Relaxed structures from a DFT study of the Si-terminated fluorite NiSi2(111) / 4 atomic planes of hcp Ru(0001) / Si-terminated fluorite NiSi2(111) junction

They can include metastable forms and reference structures, such as a clean host or a free molecule. Learned potentials proposed many of the starting structures, and made any amorphous part.

The stack (58 Ni, 52 Ru and 116 Si atoms), relaxed in r2SCAN under constraints:
226
Lattice="9.9678 0 0 -4.9839 8.6324 0 0 0 47" pbc="T T F"
Si 2.086 0.253 6.5
Si 8.494 1.487 6.5
Si 4.934 2.72 6.5
Si 1.374 3.953 6.5
Si -2.186 5.186 6.5
Si 4.222 6.419 6.5
Si 0.662 7.653 6.5
Ni 6.358 1.076 7.298
Ni 2.798 2.309 7.298
Ni -0.762 3.542 7.298
Ni 5.646 4.775 7.298
Ni 2.086 6.008 7.298
Ni -1.474 7.242 7.298
Ni 4.934 8.475 7.298
Si 4.222 0.664 8.095
Si 0.662 1.898 8.095
Si 7.07 3.131 8.095
Si 3.51 4.364 8.095
Si -0.05 5.597 8.095
Si -3.61 6.83 8.095
Si 2.798 8.064 8.095
Si 6.358 1.076 9.634
Si 2.798 2.309 9.634
Si -0.762 3.542 9.634
Si 5.646 4.775 9.634
Si 2.086 6.008 9.634
Si -1.474 7.242 9.634
Si 4.934 8.475 9.634
Ni 4.222 0.664 10.432
Ni 0.662 1.898 10.432
Ni 7.07 3.131 10.432
Ni 3.51 4.364 10.432
Ni -0.05 5.597 10.432
Ni -3.61 6.83 10.432
Ni 2.798 8.064 10.432
Si 2.086 0.253 11.229
Si 8.494 1.487 11.229
Si 4.934 2.72 11.229
Si 1.374 3.953 11.229
Si -2.186 5.186 11.229
Si 4.222 6.419 11.229
Si 0.662 7.653 11.229
Si 4.233 0.656 12.764
Si 0.669 1.885 12.753
Si 7.102 3.162 12.778
Si 3.528 4.367 12.756
Si -0.094 5.608 12.773
Si -3.605 6.791 12.772
Si 2.804 8.057 12.792
Ni 2.094 0.2 13.519
Ni 8.519 1.505 13.535
Ni 4.984 2.733 13.526
Ni 1.346 3.974 13.473
Ni 4.235 6.391 13.581
Ni 0.641 7.645 13.558
Ni -2.199 5.199 13.699
Si 2.805 2.303 14.205
Si 6.392 1.052 14.36
Si 2.085 6.005 14.391
Si 4.93 8.475 14.378
Si -0.756 3.561 14.47
Si 5.658 4.759 14.579
Si -1.473 7.236 14.551
Si 1.422 3.927 15.729
Si 2.063 0.216 15.84
Si 8.549 1.505 15.863
Si 5.027 2.657 15.852
Si 4.236 6.413 15.917
Si 0.658 7.638 15.897
Si -2.2 5.209 16.191
Ni 2.841 2.269 16.362
Ni 6.482 1.022 16.622
Ni 2.059 6.062 16.664
Ni 4.904 8.466 16.658
Ni -0.74 3.566 16.777
Ni -1.455 7.279 16.914
Ni 5.618 4.723 16.964
Si 7.141 2.945 17.731
Si -3.698 6.93 17.73
Si 2.856 8.104 17.734
Si 0.034 5.662 17.802
Ni 1.602 3.784 17.876
Si 0.005 1.775 17.978
Si 4.975 0.15 18.061
Si 2.472 0.905 18.121
Si 4.141 2.952 18.081
Si 3.618 5.328 18.089
Ru 6.731 0.733 19.552
Ru 2.407 6.641 19.649
Ru 4.438 8.607 19.561
Ru -1.385 2.731 19.718
Ru 5.927 3.379 19.741
Ru 5.243 5.965 19.721
Ru -0.252 7.186 19.751
Ru -2.87 7.898 19.784
Ru 4.014 1.351 19.854
Ru 1.324 2.046 19.882
Ru 0.507 4.637 19.926
Ru -2.12 5.306 19.854
Ru 3.177 3.984 19.967
Ru 2.864 8.235 21.749
Ru 7.074 2.21 21.819
Ru 5.502 7.542 21.812
Ru 5.234 0.225 21.869
Ru 2.447 0.883 21.934
Ru -0.256 1.533 21.879
Ru 4.436 2.92 21.944
Ru -1.021 4.173 21.915
Ru 6.312 4.876 21.887
Ru 3.642 5.602 21.885
Ru 0.965 6.218 21.855
Ru -1.745 6.832 21.889
Ru 1.662 3.542 21.986
Ru 4.03 1.351 23.916
Ru 2.514 6.693 23.935
Ru -0.169 7.323 23.864
Ru -2.943 7.946 23.906
Ru 9.371 0.024 24.031
Ru 6.733 0.7 23.97
Ru 1.244 2.008 23.981
Ru 5.959 3.324 24.037
Ru 3.238 4.033 23.961
Ru 0.528 4.648 23.996
Ru -2.149 5.263 23.966
Ru 5.149 5.989 23.963
Ru -1.371 2.631 24.101
Ru 0.987 6.229 25.924
Ru -1.684 6.881 25.883
Ru 5.154 0.187 25.968
Ru 2.463 0.883 25.996
Ru 3.613 5.56 25.996
Ru 4.364 2.967 26.066
Ru 1.746 3.679 26.1
Ru 6.217 4.9 26.129
Ru 5.533 7.487 26.11
Ru 2.879 8.135 26.131
Ru -0.913 4.225 26.203
Ru -0.254 1.501 26.296
Ru 7.024 2.259 26.288
Si 4.008 1.327 27.73
Si 1.501 2.082 27.79
Si -2.127 5.539 27.761
Si -2.651 7.915 27.768
Si 6.473 0.457 27.87
Si 1.453 5.201 28.047
Ni -0.111 7.081 27.974
Si -1.365 2.761 28.116
Si 5.187 3.936 28.121
Si 4.317 7.917 28.12
Ni 2.943 3.587 28.939
Ni 5.84 6.14 28.887
Ni 2.23 7.297 29.073
Ni -0.008 1.209 29.227
Ni 6.553 2.397 29.191
Ni -0.57 4.802 29.187
Ni -1.352 8.595 29.489
Si 3.691 5.655 29.661
Si 7.221 4.451 29.933
Si 7.893 0.727 29.986
Si 4.41 2.017 30.01
Si 0.831 3.225 29.954
Si -3.537 8.206 29.998
Si 0.068 6.937 30.121
Si 2.961 3.628 31.3
Si 5.799 6.104 31.271
Si 2.245 7.302 31.38
Si 0.081 1.179 31.49
Si 6.527 2.388 31.471
Si -0.596 4.858 31.459
Si -1.315 8.56 31.645
Ni 3.688 5.665 32.151
Ni 7.922 0.726 32.315
Ni 4.379 2.031 32.331
Ni 0.848 3.219 32.292
Ni 7.222 4.473 32.269
Ni -3.495 8.131 32.324
Ni 0.143 6.889 32.377
Si 5.804 0.346 33.097
Si 2.24 1.575 33.086
Si -1.315 2.806 33.058
Si 5.094 4.072 33.078
Si 1.583 5.255 33.077
Si -2.039 6.496 33.094
Si 4.356 7.701 33.072
Si 7.947 0.744 34.621
Si 4.387 1.977 34.621
Si 0.827 3.21 34.621
Si 7.235 4.443 34.621
Si 3.675 5.676 34.621
Si 0.115 6.909 34.621
Si -3.445 8.143 34.621
Ni 5.811 0.332 35.418
Ni 2.251 1.566 35.418
Ni -1.309 2.799 35.418
Ni 5.099 4.032 35.418
Ni 1.539 5.265 35.418
Ni -2.021 6.498 35.418
Ni 4.387 7.732 35.418
Si 0.115 1.155 36.216
Si 6.523 2.388 36.216
Si 2.963 3.621 36.216
Si -0.597 4.854 36.216
Si 5.811 6.087 36.216
Si 2.251 7.321 36.216
Si -1.309 8.554 36.216
Si 5.811 0.332 37.755
Si 2.251 1.566 37.755
Si -1.309 2.799 37.755
Si 5.099 4.032 37.755
Si 1.539 5.265 37.755
Si -2.021 6.498 37.755
Si 4.387 7.732 37.755
Ni 0.115 1.155 38.552
Ni 6.523 2.388 38.552
Ni 2.963 3.621 38.552
Ni -0.597 4.854 38.552
Ni 5.811 6.087 38.552
Ni 2.251 7.321 38.552
Ni -1.309 8.554 38.552
Si 7.947 0.744 39.35
Si 4.387 1.977 39.35
Si 0.827 3.21 39.35
Si 7.235 4.443 39.35
Si 3.675 5.676 39.35
Si 0.115 6.909 39.35
Si -3.445 8.143 39.35

The stack (57 Ni, 52 Ru and 114 Si atoms), relaxed in r2SCAN under constraints:
223
Lattice="9.9678 0 0 -4.9839 8.6324 0 0 0 47" pbc="T T F"
Si 2.136 0.411 6.5
Si 8.544 1.644 6.5
Si 4.984 2.877 6.5
Si 1.424 4.111 6.5
Si -2.136 5.344 6.5
Si 4.272 6.577 6.5
Si 0.712 7.81 6.5
Ni 0 0 7.298
Ni 6.408 1.233 7.298
Ni 2.848 2.466 7.298
Ni -0.712 3.7 7.298
Ni 5.696 4.933 7.298
Ni 2.136 6.166 7.298
Ni -1.424 7.399 7.298
Si 4.272 0.822 8.095
Si 0.712 2.055 8.095
Si 7.12 3.289 8.095
Si 3.56 4.522 8.095
Si 0 5.755 8.095
Si -3.56 6.988 8.095
Si 2.848 8.221 8.095
Si 0 0 9.634
Si 6.408 1.233 9.634
Si 2.848 2.466 9.634
Si -0.712 3.7 9.634
Si 5.696 4.933 9.634
Si 2.136 6.166 9.634
Si -1.424 7.399 9.634
Ni 4.272 0.822 10.432
Ni 0.712 2.055 10.432
Ni 7.12 3.289 10.432
Ni 3.56 4.522 10.432
Ni 0 5.755 10.432
Ni -3.56 6.988 10.432
Ni 2.848 8.221 10.432
Si 2.136 0.411 11.229
Si 8.544 1.644 11.229
Si 4.984 2.877 11.229
Si 1.424 4.111 11.229
Si -2.136 5.344 11.229
Si 4.272 6.577 11.229
Si 0.712 7.81 11.229
Si 4.258 0.84 12.774
Si 0.708 2.04 12.765
Si 7.116 3.261 12.774
Si 3.59 4.524 12.774
Si 0.005 5.754 12.773
Si -3.564 7 12.765
Si 2.868 8.219 12.764
Ni 1.457 4.091 13.509
Ni -2.16 5.327 13.504
Ni 0.72 7.843 13.509
Ni 2.111 0.42 13.592
Ni 8.553 1.611 13.594
Ni 4.989 2.874 13.586
Ni 4.299 6.594 13.592
Si -0.697 3.697 14.29
Si 2.137 6.173 14.293
Si -1.423 7.39 14.286
Si 2.865 2.45 14.448
Si 5.684 4.927 14.443
Si 6.419 1.249 14.451
Si -4.979 8.629 14.546
Si 1.459 4.108 15.831
Si -2.142 5.314 15.822
Si 0.705 7.835 15.83
Si 2.115 0.4 15.997
Si 8.569 1.618 16.001
Si 4.991 2.872 15.958
Si 4.286 6.598 15.996
Ni -0.673 3.745 16.513
Ni 2.08 6.168 16.517
Ni -1.389 7.342 16.507
Ni 5.699 4.937 16.747
Ni 6.426 1.231 16.766
Ni 2.848 2.452 16.759
Ni -4.976 8.623 16.937
Si 0.721 2.288 17.515
Si 0.004 5.753 17.534
Si -3.329 6.848 17.529
Si 2.648 8.102 17.519
Si 4.283 0.573 17.59
Si 7.329 3.429 17.591
Si 3.358 4.63 17.575
Ru 4.982 2.877 18.355
Ru -0.426 4.078 19.245
Ru -1.254 6.966 19.236
Ru 1.652 6.241 19.254
Ru 5.819 0.262 19.407
Ru 2.286 3.468 19.394
Ru 6.803 4.925 19.394
Ru 3.016 0.983 19.514
Ru 7.609 2.134 19.515
Ru 4.283 5.531 19.522
Ru 0.32 1.484 19.598
Ru -3.899 7.617 19.585
Ru 3.527 8.179 19.607
Ru -0.02 5.766 21.373
Ru -0.768 8.428 21.45
Ru 6.022 1.836 21.508
Ru 0.747 3.172 21.47
Ru -1.956 3.78 21.451
Ru 2.68 5.087 21.476
Ru -2.657 6.43 21.48
Ru 1.88 7.711 21.509
Ru 1.557 0.46 21.61
Ru 8.778 1.117 21.626
Ru 3.485 2.503 21.551
Ru 5.325 4.368 21.567
Ru 4.593 7.03 21.632
Ru 0.428 1.634 23.526
Ru -0.414 4.242 23.52
Ru -1.161 6.863 23.54
Ru 5.709 0.258 23.59
Ru 3.099 0.938 23.641
Ru 7.569 2.244 23.565
Ru 6.863 4.899 23.586
Ru 1.49 6.156 23.575
Ru -3.82 7.485 23.578
Ru 3.418 8.16 23.563
Ru 4.955 2.885 23.747
Ru 2.308 3.6 23.691
Ru 4.183 5.507 23.716
Ru 8.872 1.17 25.531
Ru 1.506 0.405 25.57
Ru 0.709 3.151 25.615
Ru -1.939 3.805 25.618
Ru -0.144 5.726 25.633
Ru -2.691 6.432 25.657
Ru 4.633 7.148 25.735
Ru 1.901 7.752 25.659
Ru -0.907 8.362 25.685
Ru 6.174 1.786 25.85
Ru 5.414 4.49 25.916
Ru 2.681 5.134 25.949
Ru 3.353 2.394 25.967
Si 5.581 0.051 27.383
Si 1.166 6.329 27.409
Si 3.442 8.495 27.394
Si 8.382 2.342 27.471
Ni 0.743 1.64 27.603
Si 2.581 0.089 27.677
Si 5.066 2.819 27.654
Si 1.94 3.632 27.699
Si -1.716 4.961 27.731
Si 4.58 5.915 27.749
Ni -0.891 7.076 28.53
Ni -4.607 8.073 28.691
Ni 6.099 4.56 28.807
Ni 6.885 1.046 28.863
Ni 3.208 2.057 28.85
Ni 2.593 5.617 28.913
Ni -0.261 3.412 28.959
Si -3.049 6.616 29.385
Si 4.703 0.503 29.612
Si 0.422 5.399 29.619
Si 3.218 7.763 29.642
Si 1.066 1.641 29.738
Si 7.555 3.026 29.691
Si 4.003 4.07 29.665
Si -0.983 7.04 30.931
Si -4.566 8.204 30.994
Si 6.848 0.897 31.112
Si 3.241 2.077 31.127
Si 6.115 4.575 31.091
Si -0.275 3.333 31.182
Si 2.565 5.749 31.159
Ni 4.698 0.428 31.928
Ni -3.098 6.62 31.865
Ni 1.122 1.643 32.004
Ni 7.548 2.939 32
Ni 3.995 4.12 31.992
Ni 0.409 5.419 31.96
Ni 3.276 7.843 31.951
Si 2.572 0.013 32.742
Si 5.42 2.487 32.744
Si 1.842 3.734 32.736
Si -1.71 4.995 32.747
Si 4.729 6.202 32.712
Si 1.143 7.443 32.748
Si 8.961 1.257 32.753
Si 4.716 0.443 34.279
Si 1.156 1.676 34.279
Si 7.564 2.909 34.279
Si 4.004 4.142 34.279
Si 0.444 5.375 34.279
Si -3.116 6.609 34.279
Si 3.292 7.842 34.279
Ni 2.58 0.032 35.077
Ni 8.988 1.265 35.077
Ni 5.428 2.498 35.077
Ni 1.868 3.731 35.077
Ni -1.692 4.964 35.077
Ni 4.716 6.198 35.077
Ni 1.156 7.431 35.077
Si 6.852 0.854 35.875
Si 3.292 2.087 35.875
Si -0.268 3.32 35.875
Si 6.14 4.553 35.875
Si 2.58 5.786 35.875
Si -0.98 7.02 35.875
Si -4.54 8.253 35.875
Si 2.58 0.032 37.413
Si 8.988 1.265 37.413
Si 5.428 2.498 37.413
Si 1.868 3.731 37.413
Si -1.692 4.964 37.413
Si 4.716 6.198 37.413
Si 1.156 7.431 37.413
Ni 6.852 0.854 38.211
Ni 3.292 2.087 38.211
Ni -0.268 3.32 38.211
Ni 6.14 4.553 38.211
Ni 2.58 5.786 38.211
Ni -0.98 7.02 38.211
Ni -4.54 8.253 38.211
Si 4.716 0.443 39.009
Si 1.156 1.676 39.009
Si 7.564 2.909 39.009
Si 4.004 4.142 39.009
Si 0.444 5.375 39.009
Si -3.116 6.609 39.009
Si 3.292 7.842 39.009

One of the parted halves (28 Ni, 52 Ru and 56 Si atoms), relaxed in r2SCAN with the first 42 atoms held:
136
Lattice="9.9678 0 0 -4.9839 8.6324 0 0 0 47" pbc="T T F"
Si 2.136 0.411 6.5
Si 8.544 1.644 6.5
Si 4.984 2.877 6.5
Si 1.424 4.111 6.5
Si -2.136 5.344 6.5
Si 4.272 6.577 6.5
Si 0.712 7.81 6.5
Ni 0 0 7.298
Ni 6.408 1.233 7.298
Ni 2.848 2.466 7.298
Ni -0.712 3.7 7.298
Ni 5.696 4.933 7.298
Ni 2.136 6.166 7.298
Ni -1.424 7.399 7.298
Si 4.272 0.822 8.095
Si 0.712 2.055 8.095
Si 7.12 3.289 8.095
Si 3.56 4.522 8.095
Si 0 5.755 8.095
Si -3.56 6.988 8.095
Si 2.848 8.221 8.095
Si 0 0 9.634
Si 6.408 1.233 9.634
Si 2.848 2.466 9.634
Si -0.712 3.7 9.634
Si 5.696 4.933 9.634
Si 2.136 6.166 9.634
Si -1.424 7.399 9.634
Ni 4.272 0.822 10.432
Ni 0.712 2.055 10.432
Ni 7.12 3.289 10.432
Ni 3.56 4.522 10.432
Ni 0 5.755 10.432
Ni -3.56 6.988 10.432
Ni 2.848 8.221 10.432
Si 2.136 0.411 11.229
Si 8.544 1.644 11.229
Si 4.984 2.877 11.229
Si 1.424 4.111 11.229
Si -2.136 5.344 11.229
Si 4.272 6.577 11.229
Si 0.712 7.81 11.229
Si 4.273 0.833 12.762
Si 0.734 2.055 12.763
Si 7.105 3.31 12.776
Si 3.562 4.508 12.762
Si 0.001 5.723 12.776
Si -3.52 6.997 12.776
Si 2.857 8.22 12.775
Ni 8.553 1.684 13.503
Ni 4.318 6.556 13.502
Ni 0.688 7.788 13.502
Ni 2.176 0.435 13.6
Ni 4.958 2.89 13.6
Ni 1.441 4.072 13.599
Ni -2.126 5.343 13.59
Si 0.009 0.012 14.275
Si 6.41 1.224 14.275
Si 2.16 6.162 14.275
Si -0.692 3.722 14.447
Si 5.723 4.913 14.448
Si -1.435 7.394 14.447
Si 2.86 2.467 14.587
Si 8.551 1.667 15.813
Si 4.315 6.573 15.813
Si 0.713 7.789 15.812
Si 2.172 0.458 16.019
Si 4.951 2.868 16.017
Si 1.474 4.072 16.018
Si -2.119 5.342 16.006
Ni 6.456 1.187 16.493
Ni 2.178 6.217 16.492
Ni 4.946 8.627 16.493
Ni -0.68 3.724 16.764
Ni 5.728 4.907 16.767
Ni -1.434 7.397 16.766
Ni 2.866 2.467 17.064
Si 7.162 3.088 17.532
Si 0.182 5.877 17.534
Si -3.725 7.068 17.532
Si 2.866 8.223 17.509
Si 4.557 0.641 17.554
Si 0.443 1.914 17.552
Si 3.599 4.842 17.552
Ru 9.494 0.054 19.223
Ru 6.63 0.785 19.222
Ru 2.449 6.571 19.223
Ru -1.28 2.738 19.361
Ru -2.114 5.348 19.428
Ru 5.174 5.928 19.362
Ru -0.272 7.377 19.362
Ru 5.883 3.429 19.468
Ru 0.533 4.6 19.47
Ru -2.791 8.013 19.467
Ru 3.946 1.442 19.574
Ru 1.439 2.051 19.574
Ru 3.221 3.918 19.575
Ru 7.094 2.239 21.446
Ru 0.961 6.244 21.446
Ru 5.541 7.564 21.446
Ru 2.869 8.226 21.369
Ru 5.213 0.257 21.482
Ru -0.22 1.551 21.482
Ru -0.986 4.248 21.493
Ru 6.337 4.923 21.492
Ru 3.617 5.607 21.483
Ru -1.723 6.876 21.492
Ru 2.478 0.885 21.609
Ru 4.442 2.924 21.611
Ru 1.694 3.604 21.611
Ru 9.373 0.02 23.579
Ru 6.73 0.697 23.578
Ru 4.046 1.35 23.62
Ru 1.314 2.014 23.62
Ru -1.348 2.68 23.59
Ru 5.976 3.363 23.62
Ru 3.256 4.051 23.62
Ru 0.55 4.714 23.619
Ru -2.111 5.349 23.628
Ru 5.162 6.023 23.591
Ru 2.482 6.701 23.579
Ru -0.181 7.347 23.591
Ru -2.891 7.972 23.619
Ru 5.194 0.257 25.615
Ru 2.487 0.904 25.624
Ru -0.206 1.575 25.616
Ru 7.099 2.237 25.616
Ru 4.423 2.922 25.624
Ru 1.707 3.591 25.625
Ru -0.962 4.231 25.628
Ru 6.314 4.916 25.627
Ru 3.633 5.59 25.616
Ru 0.962 6.25 25.616
Ru -1.717 6.903 25.628
Ru 5.541 7.561 25.615
Ru 2.873 8.228 25.602

One of the parted halves (28 Ni and 56 Si atoms), relaxed in r2SCAN with the first 42 atoms held:
84
Lattice="9.9678 0 0 -4.9839 8.6324 0 0 0 47" pbc="T T F"
Si 8.803 0.019 33.882
Si 5.243 1.252 33.882
Si 1.683 2.485 33.882
Si -1.876 3.719 33.882
Si 4.531 4.952 33.882
Si 0.971 6.185 33.882
Si -2.588 7.418 33.882
Ni 3.107 0.841 34.68
Ni -0.453 2.074 34.68
Ni 5.955 3.308 34.68
Ni 2.395 4.541 34.68
Ni -1.165 5.774 34.68
Ni 5.243 7.007 34.68
Ni 1.683 8.24 34.68
Si 0.971 0.43 35.477
Si 7.379 1.663 35.477
Si 3.819 2.896 35.477
Si 0.259 4.13 35.477
Si 6.667 5.363 35.477
Si 3.107 6.596 35.477
Si -0.453 7.829 35.477
Si 3.107 0.841 37.016
Si -0.453 2.074 37.016
Si 5.955 3.308 37.016
Si 2.395 4.541 37.016
Si -1.165 5.774 37.016
Si 5.243 7.007 37.016
Si 1.683 8.24 37.016
Ni 0.971 0.43 37.814
Ni 7.379 1.663 37.814
Ni 3.819 2.896 37.814
Ni 0.259 4.13 37.814
Ni 6.667 5.363 37.814
Ni 3.107 6.596 37.814
Ni -0.453 7.829 37.814
Si 8.803 0.019 38.611
Si 5.243 1.252 38.611
Si 1.683 2.485 38.611
Si -1.876 3.719 38.611
Si 4.531 4.952 38.611
Si 0.971 6.185 38.611
Si -2.588 7.418 38.611
Si 3.096 0.839 27.748
Si -0.464 2.073 27.747
Si 5.944 3.306 27.747
Si 2.384 4.539 27.747
Si -1.176 5.772 27.747
Si 5.232 7.005 27.747
Si 1.672 8.239 27.747
Ni 0.96 0.428 28.467
Ni 7.368 1.661 28.468
Ni 3.808 2.895 28.468
Ni 0.248 4.128 28.468
Ni 6.656 5.361 28.468
Ni 3.096 6.594 28.467
Ni -0.464 7.828 28.468
Si 8.792 0.017 29.184
Si 5.232 1.25 29.185
Si 1.672 2.484 29.184
Si -1.887 3.717 29.184
Si 4.52 4.95 29.184
Si 0.96 6.183 29.184
Si -2.6 7.416 29.184
Si 0.962 0.43 30.751
Si 7.369 1.663 30.751
Si 3.81 2.896 30.752
Si 0.25 4.129 30.752
Si 6.658 5.362 30.751
Si 3.098 6.595 30.751
Si -0.462 7.829 30.751
Ni 8.795 0.019 31.553
Ni 5.235 1.252 31.554
Ni 1.675 2.485 31.553
Ni -1.885 3.718 31.553
Ni 4.523 4.951 31.554
Ni 0.963 6.185 31.553
Ni -2.597 7.418 31.553
Si 3.1 0.84 32.347
Si -0.46 2.073 32.347
Si 5.948 3.307 32.347
Si 2.388 4.54 32.348
Si -1.172 5.773 32.347
Si 5.236 7.006 32.348
Si 1.676 8.239 32.347
